Relaxed structures from a DFT study of an O vacancy in amorphous In-Ga-Zn oxide (In:Ga:Zn = 2:1:3)

They can include metastable forms and reference structures, such as a clean host or a free molecule. Learned potentials proposed many of the starting structures, and made any amorphous part.

A periodic cell (Ga12In24O89Zn36, charge +2), relaxed in r2SCAN:
161
Lattice="12.5601 0 0 0 12.5601 0 0 0 12.5601" pbc="T T T"
O 3.131 0.583 0.062
O 12.48 1.369 0.105
Zn 10.825 5.307 0.206
In 8.549 2.642 0.272
O 8.873 4.937 0.338
O 0.924 11.067 0.324
O 5.621 2.209 0.403
In 9.203 9.765 0.447
Ga 6.104 0.468 0.629
Zn 2.998 8.359 0.596
O 7.828 0.737 1.053
In 3.531 2.522 1.055
Zn 12.337 7.841 1.068
O 10.284 11.67 1.08
O 7.112 9.946 1.151
O 10.224 1.772 1.283
O 1.405 3.187 1.433
In 3.078 11.342 1.361
O 11.992 5.955 1.533
O 6.689 6.494 1.53
O 3.782 4.902 1.601
In 1.642 5.384 1.739
O 1.681 7.522 1.756
Zn 12.185 11.245 1.826
O 5.242 11.934 1.824
Ga 7.989 5.262 2.004
In 12.22 2.083 2.105
Ga 9.154 0.241 2.214
Zn 7.395 8.19 2.243
O 7.971 3.417 2.309
O 9.301 8.789 2.299
O 12.248 9.357 2.382
Zn 5.124 5.907 2.634
O 3.381 9.56 2.621
Ga 6.436 10.844 2.84
O 2.661 0.111 2.901
O 12.346 0.229 3.014
O 4.531 2.413 2.975
Zn 11.022 5.682 3.193
O 9.12 6.072 3.155
O 11.469 3.664 3.349
O 8.066 11.613 3.338
Zn 4.439 0.513 3.444
Zn 6.298 3.244 3.406
Ga 10.759 8.842 3.422
In 1.533 9.013 3.449
Zn 9.503 3.042 3.651
O 6.44 9.179 3.712
O 9.57 1.082 3.832
O 1.823 4.862 3.837
Zn 3.174 3.398 3.947
O 6.417 5.109 4.077
O 4.318 6.876 4.122
Zn 4.526 8.849 4.086
O 11.383 7.301 4.195
Zn 10.92 12.327 4.331
O 5.555 11.905 4.43
O 10.639 10.375 4.482
In 1.39 0.065 4.599
O 1.705 2.216 4.729
Zn 8.731 10.194 4.67
O 1.101 10.596 4.665
Zn 2.567 6.344 4.784
In 0.309 3.732 4.941
O 7.047 2.396 4.967
In 7.383 0.313 5.131
In 8.389 6.201 5.09
O 9.424 4.212 5.261
O 1.683 7.954 5.28
O 8.677 8.391 5.515
O 4.122 3.628 5.677
In 5.16 5.585 5.802
Zn 12.441 7.316 5.798
O 12.059 12.397 5.905
Zn 12.259 10.388 5.985
O 4.639 9.38 6.053
O 7.655 10.981 6.129
Zn 4.712 11.796 6.228
O 2.873 0.208 6.291
Zn 8.461 2.793 6.25
O 0.164 5.407 6.28
In 6.734 8.952 6.31
Zn 2.878 2.165 6.401
Zn 5.695 2.769 6.469
O 11.803 2.768 6.514
O 6.792 6.734 6.46
O 8.928 0.911 6.568
Zn 10.823 1.066 6.704
O 3.348 6.335 6.729
O 5.822 0.906 6.752
O 11.649 8.742 6.891
In 10.738 4.549 7.029
O 9.496 6.231 7.055
Zn 9.815 8.184 7.141
In 3.007 8.454 7.128
O 1.603 9.94 7.606
O 5.976 4.417 7.688
Zn 8.405 11.845 7.693
In 1.801 5.305 7.795
O 2.074 3.159 7.857
O 8.863 3.577 7.982
In 2.356 11.783 8.13
In 7.815 5.511 8.185
O 7.085 9.45 8.324
O 4.545 11.614 8.261
O 10.191 11.345 8.404
O 0.587 0.261 8.546
In 0.21 2.395 8.51
Zn 0.251 8.79 8.476
Zn 5.745 0.66 8.639
O 1.239 7.133 8.699
O 10.809 1.509 8.821
O 11.97 4.402 8.803
Zn 5.358 10.049 8.964
O 7.619 0.364 9.145
O 3.806 8.761 9.147
Zn 4.992 5.118 9.205
O 9.443 8.398 9.152
Ga 11.501 12.376 9.221
In 8.834 2.099 9.496
O 3.1 5.118 9.509
O 6.657 6.768 9.568
Ga 10.082 10.051 9.672
Zn 3.02 3.078 9.81
O 4.774 1.836 9.898
Ga 7.608 8.494 9.894
O 11.889 9.701 9.881
O 9.126 5.42 9.95
Ga 10.895 4.93 10.172
O 2.631 11.707 10.277
O 1.309 2.194 10.393
Zn 4.892 7.646 10.394
Zn 2.931 9.775 10.639
In 1.622 6.739 10.709
O 6.049 9.205 10.704
Zn 10.251 7.643 10.944
Zn 7.913 12.181 10.937
Zn 4.21 0.188 10.952
O 7.516 2.958 10.992
O 8.908 10.511 11.03
O 11.772 12.009 11.03
O 5.689 4.877 11.135
O 11.634 6.383 11.079
Ga 5.599 2.961 11.247
O 9.343 1.035 11.318
In 7.6 5.801 11.411
In 1.276 0.243 11.504
O 1.43 8.731 11.45
O 11.133 3.733 11.599
O 8.403 7.805 11.589
Ga 12.546 9.933 11.621
O 6.006 12.086 11.584
O 3.627 3.36 11.696
O 3.623 7.088 11.716
In 0.622 3.373 11.944
O 1.511 5.249 12.13
Zn 3.904 5.236 12.185
Ga 10.792 0.533 12.341
Zn 5.784 10.138 12.341
O 11.154 8.918 12.401
O 3.824 10 12.434

A periodic cell (Ga12In24O89Zn36, charge +2), relaxed in HSE06:
161
Lattice="12.5601 0 0 0 12.5601 0 0 0 12.5601" pbc="T T T"
O 3.11 0.577 0.076
O 12.491 1.372 0.122
Zn 10.816 5.308 0.2
In 8.558 2.655 0.265
O 8.852 4.932 0.331
O 0.92 11.047 0.296
O 5.595 2.19 0.396
In 9.246 9.851 0.494
Ga 6.118 0.469 0.628
Zn 3.002 8.357 0.612
In 3.518 2.52 1.042
O 7.836 0.761 1.053
Zn 12.339 7.824 1.087
O 7.145 9.983 1.145
O 10.296 11.711 1.097
O 10.232 1.804 1.262
O 1.402 3.19 1.422
In 3.104 11.335 1.363
O 11.99 5.942 1.539
O 3.772 4.907 1.611
O 6.687 6.506 1.564
In 1.64 5.381 1.725
O 1.681 7.511 1.77
Zn 12.21 11.256 1.814
O 5.26 11.94 1.827
Ga 7.981 5.269 1.997
In 12.218 2.087 2.108
Ga 9.158 0.285 2.217
Zn 7.404 8.213 2.218
O 7.97 3.428 2.299
O 9.318 8.799 2.288
O 12.256 9.362 2.386
Zn 5.125 5.902 2.65
O 3.366 9.549 2.615
Ga 6.457 10.864 2.839
O 2.664 0.054 2.92
O 12.372 0.238 3.003
O 4.507 2.41 2.954
Zn 11.023 5.693 3.193
O 9.112 6.057 3.163
Zn 4.434 0.515 3.431
Zn 6.299 3.225 3.399
O 11.492 3.665 3.353
Ga 10.765 8.853 3.42
O 8.065 11.657 3.358
In 1.532 9.022 3.454
Zn 9.518 3.065 3.631
O 6.443 9.201 3.688
O 9.634 1.113 3.801
O 1.813 4.863 3.829
Zn 3.163 3.396 3.946
O 6.383 5.076 4.076
O 4.32 6.872 4.132
Zn 4.538 8.843 4.075
O 11.369 7.312 4.199
Zn 10.94 12.33 4.315
O 5.539 11.915 4.444
O 10.627 10.378 4.476
In 1.389 0.056 4.604
O 1.69 2.212 4.729
Zn 8.727 10.207 4.694
O 1.091 10.594 4.67
Zn 2.565 6.347 4.771
In 0.312 3.737 4.943
O 7.041 2.365 4.958
In 8.406 6.202 5.093
In 7.346 0.295 5.16
O 9.428 4.215 5.26
O 1.683 7.956 5.268
O 8.673 8.388 5.526
O 4.103 3.627 5.678
In 5.153 5.582 5.792
Zn 12.445 7.315 5.792
O 12.061 12.395 5.894
Zn 12.234 10.385 5.973
O 4.654 9.327 6.051
O 7.644 10.972 6.149
Zn 8.481 2.763 6.213
Zn 4.69 11.854 6.241
O 2.848 0.219 6.312
O 0.167 5.402 6.284
In 6.735 8.926 6.3
Zn 2.836 2.184 6.41
Zn 5.689 2.779 6.447
O 6.802 6.704 6.423
O 8.952 0.88 6.513
O 11.812 2.784 6.516
Zn 10.846 1.079 6.702
O 3.345 6.343 6.727
O 5.821 0.923 6.773
O 11.657 8.736 6.903
In 10.73 4.54 7.029
O 9.492 6.218 7.059
In 3.025 8.457 7.118
Zn 9.82 8.174 7.158
O 1.636 9.923 7.633
O 5.969 4.415 7.668
Zn 8.446 11.865 7.682
In 1.81 5.319 7.787
O 2.05 3.188 7.872
O 8.842 3.54 7.952
In 7.804 5.473 8.147
In 2.34 11.782 8.139
O 7.052 9.378 8.3
O 4.531 11.612 8.264
O 10.202 11.345 8.434
O 0.583 0.285 8.534
In 0.198 2.416 8.526
Zn 0.264 8.78 8.489
Zn 5.748 0.652 8.655
O 1.218 7.097 8.734
O 10.8 1.519 8.806
O 11.917 4.393 8.805
Zn 5.348 10.029 8.93
O 7.634 0.368 9.137
Zn 5.022 5.151 9.202
O 9.44 8.428 9.167
O 3.794 8.748 9.158
Ga 11.504 12.401 9.223
In 8.83 2.107 9.495
O 3.121 5.139 9.501
O 6.615 6.723 9.527
Ga 10.101 10.062 9.71
Zn 3.006 3.099 9.829
O 4.768 1.831 9.909
O 9.075 5.336 9.91
Ga 7.586 8.444 9.862
O 11.911 9.717 9.902
Ga 10.855 4.918 10.179
O 2.617 11.717 10.28
O 1.296 2.207 10.404
Zn 4.904 7.672 10.408
Zn 2.933 9.789 10.649
In 1.754 6.714 10.694
O 6.063 9.219 10.684
Zn 7.93 12.188 10.931
Zn 4.197 0.197 10.972
O 7.511 2.933 11
Zn 10.199 7.668 10.986
O 11.772 12.065 11.021
O 5.707 4.853 11.143
O 11.513 6.362 11.12
O 8.951 10.532 11.079
Ga 5.598 2.945 11.248
O 9.346 1.054 11.312
In 7.606 5.756 11.37
In 1.262 0.241 11.511
O 8.335 7.748 11.537
O 1.46 8.691 11.453
O 11.13 3.72 11.598
Ga 0.015 9.877 11.633
O 6.014 12.096 11.585
O 3.629 3.372 11.703
O 3.668 7.077 11.744
In 0.607 3.381 11.947
O 1.475 5.262 12.118
Zn 3.974 5.23 12.223
Ga 10.799 0.567 12.331
Zn 5.812 10.147 12.323
O 11.151 8.921 12.416
O 3.842 10.002 12.444

A periodic cell (Ga12In24O89Zn36), relaxed in r2SCAN:
161
Lattice="12.5601 0 0 0 12.5601 0 0 0 12.5601" pbc="T T T"
O 3.163 0.576 0.068
O 12.558 1.372 0.228
Zn 2.9 8.279 0.349
O 0.958 11.048 0.285
O 5.59 2.258 0.398
In 8.562 2.638 0.4
In 9.211 9.718 0.396
Zn 10.732 5.065 0.476
O 8.819 4.861 0.571
Ga 6.056 0.503 0.657
In 3.513 2.554 1.036
O 10.269 11.635 1.038
O 7.786 0.743 1.093
Zn 12.326 7.842 1.054
O 7.101 9.896 1.14
In 3.087 11.28 1.308
O 10.256 1.745 1.351
O 1.414 3.286 1.436
O 6.73 6.491 1.437
O 3.721 4.926 1.489
O 11.927 5.999 1.567
O 1.697 7.575 1.705
Zn 12.187 11.228 1.747
In 1.623 5.43 1.763
O 5.237 11.912 1.838
Ga 9.181 0.22 2.164
Zn 7.441 8.147 2.22
In 12.419 2.095 2.271
Ga 7.795 5.152 2.291
O 9.328 8.768 2.258
Zn 5.037 5.92 2.437
O 12.286 9.361 2.364
O 7.939 3.277 2.457
O 3.426 9.609 2.71
Ga 6.452 10.805 2.783
O 2.597 12.542 2.847
O 12.24 0.136 2.971
O 4.394 2.33 2.97
Zn 10.977 5.699 3.26
O 9.037 6.078 3.26
O 8.106 11.524 3.257
O 11.383 3.712 3.397
Ga 10.78 8.891 3.367
Zn 4.324 0.426 3.499
Zn 6.176 3.044 3.47
In 1.579 9.025 3.462
Zn 9.515 3.047 3.75
O 6.321 4.992 3.724
O 6.502 9.166 3.718
O 9.419 1.053 3.864
O 1.778 4.88 3.879
Zn 2.981 3.251 3.988
O 4.29 6.842 4.025
O 1.294 2.148 4.122
Zn 4.58 8.79 4.054
O 11.317 7.36 4.191
Zn 10.858 12.356 4.297
O 10.601 10.396 4.442
In 1.329 0.023 4.54
O 5.619 11.975 4.459
Zn 8.71 10.131 4.649
O 1.035 10.546 4.712
Zn 2.589 6.29 4.85
In 7.559 0.274 4.965
O 6.806 2.24 5.134
In 0.269 3.717 5.069
In 8.525 6.318 5.241
O 1.71 7.917 5.311
O 9.197 4.197 5.368
In 5.235 5.546 5.543
O 4.196 3.598 5.554
O 8.77 8.441 5.653
Zn 12.397 7.446 5.768
Zn 12.117 10.462 5.95
O 11.965 12.432 5.863
O 2.967 0.21 5.965
O 4.637 9.405 6.01
O 7.641 10.998 6.091
Zn 4.591 11.48 6.062
O 12.335 5.545 6.212
O 6.712 6.835 6.194
In 6.752 8.974 6.33
Zn 8.248 2.792 6.382
O 11.549 2.738 6.458
O 8.805 0.916 6.614
Zn 3.094 2.187 6.566
Zn 5.593 2.669 6.692
Zn 10.711 1.022 6.769
O 1.553 3.465 6.818
O 3.453 6.27 6.782
O 11.662 8.839 6.935
In 10.586 4.488 7.095
O 9.383 6.237 7.246
In 3.018 8.431 7.172
Zn 9.861 8.19 7.284
O 5.943 4.593 7.587
In 1.322 5.353 7.731
O 1.847 10.096 7.696
Zn 8.286 11.811 7.74
O 8.76 3.593 8.111
O 4.761 11.778 8.057
In 2.471 12.078 8.092
O 2.75 1.631 8.349
In 0.408 2.291 8.301
Zn 4.268 5.088 8.286
O 7.166 9.508 8.33
O 0.463 0.145 8.392
Zn 5.71 0.985 8.435
Zn 0.38 9.04 8.421
O 10.113 11.41 8.447
In 7.767 5.472 8.465
O 1.381 7.311 8.52
O 10.81 1.559 8.824
O 12.027 4.361 8.756
Zn 5.441 10.197 8.942
O 3.98 8.812 9.076
O 7.535 0.405 9.153
O 9.481 8.43 9.225
O 2.722 4.814 9.287
Ga 11.465 12.434 9.262
In 8.876 2.048 9.557
Ga 10.118 10.094 9.691
Zn 3.057 2.804 9.847
O 6.796 6.845 9.754
O 11.934 9.825 9.84
Ga 7.677 8.589 9.978
O 4.968 1.894 10.092
Ga 11.036 4.969 10.205
O 9.238 5.508 10.181
O 1.084 2.137 10.349
Zn 4.993 7.61 10.293
O 2.728 11.76 10.252
Zn 2.999 9.824 10.497
O 11.867 6.569 10.613
In 1.496 6.776 10.589
O 6.078 9.267 10.691
Zn 10.284 7.54 10.919
Zn 7.888 12.194 10.943
Zn 4.269 0.249 10.957
O 8.857 10.493 10.993
O 7.692 3.021 11.061
O 11.794 12.07 11.057
Ga 5.841 3.04 11.262
O 1.489 8.786 11.317
O 9.368 0.989 11.372
In 1.299 0.279 11.498
O 5.731 4.868 11.463
O 3.586 7.039 11.468
Ga 0.032 9.947 11.579
O 6.017 12.077 11.642
O 3.19 3.373 11.709
O 11.283 3.857 11.67
In 7.582 5.907 11.707
O 8.507 7.876 11.72
In 0.822 3.436 11.918
Zn 3.829 5.205 12.053
O 1.41 5.437 12.162
O 11.213 8.911 12.349
Zn 5.769 10.137 12.346
Ga 10.866 0.592 12.396
O 3.821 9.933 12.404

A periodic cell (Ga12In24O89Zn36), relaxed in HSE06:
161
Lattice="12.5601 0 0 0 12.5601 0 0 0 12.5601" pbc="T T T"
O 3.154 0.574 0.084
O 12.556 1.369 0.239
O 0.956 11.05 0.291
O 5.572 2.242 0.397
In 8.57 2.642 0.406
Zn 2.897 8.279 0.358
In 9.216 9.724 0.401
Zn 10.732 5.058 0.473
O 8.817 4.862 0.568
Ga 6.06 0.499 0.658
In 3.509 2.559 1.028
O 7.786 0.755 1.089
Zn 12.324 7.839 1.065
O 7.112 9.907 1.133
O 10.271 11.645 1.051
O 10.254 1.754 1.344
In 3.094 11.276 1.314
O 1.408 3.285 1.431
O 6.737 6.496 1.437
O 3.702 4.929 1.476
O 11.92 5.994 1.573
O 1.69 7.564 1.707
In 1.618 5.427 1.754
Zn 12.19 11.226 1.758
O 5.247 11.911 1.842
Ga 9.178 0.234 2.159
Zn 7.439 8.16 2.212
O 9.334 8.763 2.245
In 12.429 2.099 2.277
Ga 7.789 5.155 2.294
O 7.949 3.283 2.446
Zn 5.03 5.917 2.413
O 12.284 9.352 2.378
O 3.404 9.596 2.703
Ga 6.467 10.81 2.773
O 2.604 12.507 2.863
O 12.254 0.149 2.969
O 4.38 2.333 2.956
Zn 10.979 5.696 3.264
O 9.032 6.058 3.275
O 8.102 11.539 3.265
O 11.4 3.7 3.41
Ga 10.771 8.888 3.37
Zn 4.325 0.429 3.492
Zn 6.18 3.032 3.451
In 1.572 9.03 3.464
Zn 9.522 3.048 3.749
O 6.296 4.972 3.681
O 6.488 9.181 3.702
O 9.426 1.05 3.853
O 1.766 4.887 3.874
Zn 2.981 3.267 3.985
O 4.284 6.836 4.002
Zn 4.575 8.786 4.046
O 1.303 2.147 4.135
O 11.289 7.359 4.205
Zn 10.869 12.361 4.287
O 10.596 10.397 4.43
In 1.332 0.02 4.541
O 5.621 11.999 4.473
Zn 8.718 10.156 4.68
O 1.024 10.551 4.699
Zn 2.591 6.294 4.848
In 7.554 0.28 4.964
O 6.831 2.246 5.113
In 0.281 3.711 5.081
In 8.548 6.331 5.247
O 1.705 7.923 5.296
O 9.215 4.206 5.378
In 5.247 5.551 5.499
O 4.187 3.621 5.558
O 8.774 8.451 5.662
Zn 12.401 7.438 5.763
Zn 12.112 10.461 5.938
O 11.964 12.432 5.853
O 2.946 0.2 5.978
O 4.634 9.406 6.007
O 6.707 6.861 6.073
O 7.637 11.01 6.108
Zn 4.59 11.493 6.071
O 12.346 5.538 6.227
In 6.746 8.969 6.301
Zn 8.268 2.793 6.378
O 11.561 2.753 6.471
O 8.832 0.919 6.581
Zn 3.08 2.173 6.577
Zn 5.601 2.675 6.662
Zn 10.741 1.034 6.778
O 1.546 3.465 6.834
O 3.47 6.305 6.762
O 11.664 8.834 6.934
In 10.593 4.49 7.095
In 3.025 8.436 7.173
O 9.368 6.229 7.256
Zn 9.858 8.193 7.293
O 5.987 4.633 7.535
O 1.854 10.083 7.713
Zn 8.323 11.867 7.723
In 1.306 5.336 7.765
O 8.777 3.578 8.122
O 4.746 11.77 8.07
In 2.461 12.073 8.104
Zn 4.279 5.087 8.204
In 0.423 2.283 8.315
O 7.119 9.414 8.304
O 0.452 0.145 8.38
Zn 5.701 0.995 8.431
O 2.723 1.617 8.36
Zn 0.375 9.03 8.425
In 7.784 5.438 8.486
O 10.117 11.418 8.471
O 1.374 7.284 8.55
O 10.815 1.559 8.832
O 12.019 4.368 8.762
Zn 5.435 10.171 8.914
O 3.964 8.809 9.085
O 7.551 0.42 9.153
O 2.763 4.779 9.241
O 9.465 8.451 9.23
Ga 11.471 12.442 9.276
In 8.888 2.047 9.569
Ga 10.108 10.105 9.712
Zn 3.064 2.809 9.84
O 6.788 6.803 9.759
O 11.92 9.81 9.853
Ga 7.655 8.537 9.952
O 4.964 1.899 10.106
Ga 11.035 4.973 10.211
O 9.232 5.487 10.186
Zn 4.979 7.616 10.301
O 2.713 11.768 10.265
O 1.073 2.131 10.362
Zn 2.989 9.831 10.51
O 11.849 6.571 10.631
In 1.47 6.799 10.617
O 6.088 9.253 10.683
Zn 10.28 7.562 10.918
Zn 7.896 12.205 10.942
Zn 4.262 0.256 10.97
O 8.883 10.519 11.028
O 7.697 2.99 11.077
O 11.81 12.069 11.063
Ga 5.852 3.03 11.274
O 1.478 8.796 11.329
O 9.388 0.993 11.37
In 1.3 0.284 11.52
O 5.751 4.852 11.492
O 3.569 7.034 11.471
Ga 0.022 9.959 11.586
O 6.019 12.081 11.645
O 3.167 3.369 11.714
O 11.299 3.865 11.668
In 7.586 5.906 11.717
O 8.497 7.868 11.706
In 0.825 3.434 11.918
Zn 3.833 5.197 12.041
O 1.393 5.434 12.152
Zn 5.779 10.141 12.329
Ga 10.87 0.592 12.405
O 11.211 8.92 12.361
O 3.825 9.934 12.416

A periodic cell (Ga12In24O89Zn36), relaxed in r2SCAN:
161
Lattice="12.5601 0 0 0 12.5601 0 0 0 12.5601" pbc="T T T"
O 3.155 0.554 0.058
O 12.545 1.37 0.222
Zn 2.897 8.273 0.341
O 0.936 11.043 0.279
O 5.578 2.276 0.389
In 8.554 2.646 0.408
In 9.202 9.716 0.384
O 8.778 4.872 0.533
Zn 10.7 5.092 0.455
Ga 6.048 0.512 0.655
Zn 12.305 7.838 1.037
O 10.251 11.641 1.023
O 7.772 0.761 1.104
In 3.488 2.526 1.059
O 7.095 9.895 1.122
O 10.247 1.75 1.348
In 3.081 11.283 1.306
O 1.395 3.288 1.435
O 6.683 6.455 1.394
O 3.73 4.925 1.466
O 11.914 5.996 1.552
O 1.68 7.571 1.685
Zn 12.163 11.225 1.743
In 1.615 5.426 1.755
O 5.234 11.913 1.829
Ga 9.173 0.224 2.161
Zn 7.416 8.129 2.177
O 9.309 8.756 2.241
In 12.402 2.103 2.273
Ga 7.768 5.16 2.278
O 12.25 9.35 2.351
O 7.926 3.294 2.461
Zn 5.022 5.894 2.492
O 3.414 9.613 2.69
O 2.603 0.019 2.827
Ga 6.453 10.804 2.769
O 12.229 0.141 2.959
O 4.408 2.347 2.978
O 9.022 6.087 3.226
Zn 10.963 5.691 3.25
O 8.102 11.526 3.25
O 11.386 3.717 3.4
Ga 10.752 8.869 3.368
In 1.553 9.049 3.425
Zn 4.329 0.438 3.502
Zn 6.169 3.097 3.54
Zn 9.514 3.052 3.747
O 6.494 9.159 3.687
O 6.342 5.039 3.798
O 9.419 1.054 3.86
O 1.797 4.888 3.859
Zn 2.997 3.265 4.008
O 4.318 6.854 4.049
Zn 4.575 8.797 4.033
O 1.3 2.166 4.112
O 11.281 7.34 4.206
Zn 10.854 12.34 4.289
O 10.588 10.381 4.439
In 1.329 0.051 4.526
O 5.625 11.984 4.452
Zn 8.692 10.132 4.641
O 1.026 10.583 4.664
Zn 2.57 6.357 4.774
In 7.56 0.284 4.965
In 0.294 3.736 5.072
O 6.826 2.257 5.169
In 8.488 6.29 5.209
O 1.669 7.967 5.253
O 9.234 4.212 5.36
O 4.226 3.595 5.566
O 8.729 8.427 5.622
In 5.164 5.56 5.707
Zn 12.398 7.417 5.769
O 11.966 12.433 5.848
O 2.973 0.208 5.95
Zn 12.145 10.461 5.938
O 4.646 9.408 5.997
Zn 4.594 11.484 6.05
O 7.635 11.001 6.092
O 12.452 5.538 6.246
O 6.732 6.789 6.308
In 6.746 8.962 6.34
Zn 8.299 2.806 6.382
O 11.568 2.748 6.451
O 8.82 0.919 6.604
Zn 3.133 2.174 6.585
Zn 5.618 2.696 6.734
O 3.366 6.339 6.684
Zn 10.727 1.032 6.758
O 1.59 3.433 6.818
O 11.664 8.841 6.914
In 10.662 4.529 7.097
In 3.009 8.453 7.141
O 9.438 6.258 7.196
Zn 9.86 8.209 7.24
O 5.966 4.571 7.706
In 1.654 5.356 7.653
O 1.809 10.094 7.655
Zn 8.297 11.832 7.729
O 4.747 11.77 8.045
O 8.801 3.62 8.101
In 2.443 12.069 8.073
In 0.386 2.323 8.293
O 7.157 9.506 8.331
O 0.446 0.165 8.373
Zn 5.695 0.959 8.416
O 2.764 1.596 8.352
In 7.812 5.527 8.386
Zn 0.373 9.003 8.41
O 10.111 11.405 8.437
O 1.391 7.284 8.53
O 10.788 1.561 8.817
O 12.028 4.338 8.779
Zn 5.434 10.204 8.931
O 7.536 0.427 9.146
Zn 4.741 4.904 9.118
O 3.961 8.837 9.06
O 9.476 8.427 9.2
Ga 11.454 12.444 9.247
O 2.865 4.785 9.328
In 8.867 2.083 9.552
O 6.786 6.847 9.743
Ga 10.122 10.086 9.675
O 11.939 9.817 9.827
Zn 3.012 2.756 9.854
Ga 7.674 8.606 9.981
O 4.946 1.832 10.076
O 9.239 5.521 10.146
Ga 11.036 4.948 10.199
O 2.693 11.743 10.239
O 1.056 2.124 10.34
Zn 4.967 7.662 10.298
Zn 2.971 9.815 10.492
In 1.458 6.769 10.579
O 11.844 6.545 10.678
O 6.067 9.284 10.684
Zn 4.247 0.198 10.948
Zn 10.259 7.531 10.897
Zn 7.886 12.195 10.922
O 5.561 4.806 11.049
O 8.845 10.485 10.971
O 11.766 12.074 11.045
O 7.668 3.083 11.079
Ga 5.818 2.964 11.233
O 1.473 8.773 11.321
O 9.338 1.019 11.373
In 1.279 0.268 11.492
O 3.587 7.033 11.468
In 7.575 5.864 11.611
Ga 0.018 9.94 11.573
O 6.017 12.085 11.639
O 3.146 3.305 11.727
O 11.252 3.847 11.682
O 8.483 7.865 11.699
In 0.79 3.412 11.921
Zn 3.707 5.17 12.028
O 1.44 5.411 12.141
O 11.192 8.912 12.334
Zn 5.753 10.147 12.342
Ga 10.848 0.6 12.385
O 3.808 9.935 12.391

A periodic cell (Ga12In24O89Zn36), relaxed in HSE06:
161
Lattice="12.5601 0 0 0 12.5601 0 0 0 12.5601" pbc="T T T"
O 3.148 0.552 0.077
O 12.543 1.361 0.233
Zn 2.891 8.275 0.347
O 0.937 11.045 0.29
O 5.56 2.263 0.39
In 8.566 2.648 0.413
In 9.208 9.726 0.388
O 8.766 4.869 0.531
Zn 10.689 5.089 0.455
Ga 6.051 0.511 0.659
In 3.483 2.538 1.048
Zn 12.299 7.838 1.046
O 10.254 11.649 1.039
O 7.775 0.768 1.095
O 7.108 9.906 1.113
O 10.247 1.754 1.342
In 3.087 11.28 1.31
O 1.381 3.287 1.429
O 3.703 4.925 1.435
O 6.694 6.458 1.363
O 11.899 5.994 1.557
In 1.604 5.421 1.738
O 1.669 7.557 1.682
Zn 12.169 11.224 1.757
O 5.246 11.912 1.836
Ga 9.171 0.239 2.158
Zn 7.417 8.137 2.166
O 9.314 8.749 2.227
In 12.405 2.107 2.279
Ga 7.748 5.155 2.289
O 12.246 9.34 2.368
O 7.943 3.291 2.451
Zn 5.002 5.889 2.451
O 3.389 9.596 2.675
Ga 6.474 10.808 2.756
O 2.609 12.537 2.846
O 12.241 0.156 2.958
O 4.388 2.346 2.961
O 9 6.071 3.244
Zn 10.952 5.687 3.253
O 8.1 11.542 3.26
O 11.4 3.707 3.414
Ga 10.74 8.863 3.372
In 1.544 9.059 3.425
Zn 4.328 0.439 3.494
Zn 6.169 3.076 3.516
O 6.299 5.012 3.718
O 6.48 9.172 3.667
Zn 9.518 3.055 3.751
O 1.786 4.893 3.845
O 9.425 1.052 3.851
Zn 2.997 3.279 4.005
O 4.303 6.849 4.015
Zn 4.57 8.791 4.019
O 1.308 2.166 4.126
O 11.24 7.335 4.223
Zn 10.865 12.347 4.282
O 10.586 10.383 4.425
In 1.332 0.051 4.529
O 5.629 12.016 4.468
Zn 8.705 10.163 4.679
O 1.017 10.59 4.652
Zn 2.562 6.369 4.753
In 7.558 0.295 4.966
O 6.861 2.271 5.146
In 0.307 3.733 5.085
In 8.518 6.309 5.228
O 1.657 7.973 5.232
O 9.257 4.228 5.376
O 4.228 3.62 5.563
O 8.737 8.442 5.639
In 5.161 5.571 5.662
Zn 12.397 7.405 5.761
O 11.965 12.431 5.84
Zn 12.139 10.458 5.925
O 2.953 0.205 5.963
O 4.639 9.414 5.986
O 6.704 6.827 6.147
O 7.631 11.016 6.108
Zn 4.592 11.505 6.058
O 12.469 5.531 6.259
In 6.737 8.96 6.303
Zn 8.324 2.813 6.387
O 11.59 2.76 6.467
O 8.848 0.924 6.575
Zn 3.124 2.167 6.6
Zn 5.633 2.706 6.703
O 3.369 6.371 6.663
Zn 10.758 1.041 6.772
O 1.594 3.447 6.835
O 11.666 8.833 6.913
In 10.682 4.534 7.103
In 3.02 8.468 7.136
O 9.42 6.25 7.222
Zn 9.858 8.212 7.256
O 6.038 4.625 7.673
In 1.712 5.36 7.655
O 1.818 10.084 7.669
Zn 8.335 11.882 7.715
O 8.834 3.597 8.122
O 4.73 11.766 8.056
In 2.432 12.069 8.084
In 0.397 2.325 8.308
O 7.108 9.413 8.301
O 0.437 0.167 8.358
Zn 5.687 0.971 8.408
O 2.726 1.587 8.361
Zn 0.371 8.992 8.408
In 7.86 5.477 8.453
O 10.119 11.408 8.457
O 1.386 7.252 8.56
O 10.795 1.549 8.826
O 12 4.328 8.794
Zn 5.428 10.182 8.899
O 7.549 0.433 9.146
Zn 4.817 4.879 9.103
O 3.944 8.839 9.064
O 9.456 8.445 9.21
O 2.943 4.747 9.284
Ga 11.467 12.443 9.26
In 8.884 2.064 9.562
Ga 10.112 10.095 9.695
Zn 3.018 2.756 9.847
O 6.781 6.812 9.767
O 11.923 9.791 9.835
Ga 7.649 8.563 9.955
O 4.94 1.834 10.088
Ga 11.029 4.943 10.214
O 9.229 5.505 10.183
Zn 4.946 7.678 10.308
O 2.678 11.751 10.251
O 1.04 2.114 10.353
Zn 2.959 9.824 10.501
In 1.413 6.799 10.606
O 11.817 6.542 10.704
O 6.075 9.279 10.674
Zn 10.251 7.552 10.9
Zn 7.892 12.204 10.926
Zn 4.239 0.204 10.96
O 8.871 10.51 11.003
O 7.676 3.023 11.091
O 5.581 4.783 11.06
O 11.79 12.056 11.052
Ga 5.833 2.946 11.241
O 1.458 8.789 11.33
O 9.368 1.008 11.371
In 1.284 0.274 11.516
O 3.565 7.033 11.466
Ga 0.005 9.962 11.575
O 6.018 12.092 11.646
O 3.113 3.294 11.729
O 11.261 3.849 11.693
In 7.561 5.901 11.661
O 8.473 7.875 11.693
In 0.785 3.405 11.921
Zn 3.689 5.16 11.992
O 1.421 5.404 12.121
O 11.191 8.927 12.344
Zn 5.763 10.154 12.326
Ga 10.855 0.591 12.395
O 3.812 9.938 12.4
